Relaxed crystal structures

Hf3NiGe3 (C2/m), relaxed in PBEsol:
{"group": "C2/m", "cell": {"a": 9.821, "b": 3.848, "c": 13.037, "beta": 109.66}, "sites": [["Hf", "4i", 0.0185, 0, 0.3786], ["Hf", "4i", 0.1032, 0, 0.9199], ["Hf", "4i", 0.2427, 0, 0.2293], ["Ni", "4i", 0.2648, 0, 0.612], ["Ge", "4i", 0.3574, 0, 0.4593], ["Ge", "4i", 0.3759, 0, 0.9246], ["Ge", "4i", 0.4782, 0, 0.7653]]}

Hf4GaN2 (P63/mmc), relaxed in r2SCAN:
{"group": "P6_3/mmc", "cell": {"a": 3.224, "c": 24.019}, "sites": [["Hf", "4f", "1/3", "2/3", 0.0539], ["Hf", "4f", "1/3", "2/3", 0.6592], ["N", "4e", 0, 0, 0.1077], ["Ga", "2c", "1/3", "2/3", 0.25]]}

ScMoN (P4/nmm), relaxed in r2SCAN:
{"group": "P4/nmm", "origin": 2, "cell": {"a": 3.229, "c": 7.562}, "sites": [["Sc", "2c", 0.25, 0.25, 0.1436], ["Mo", "2c", 0.25, 0.25, 0.5805], ["N", "2c", 0.25, 0.25, 0.8559]]}
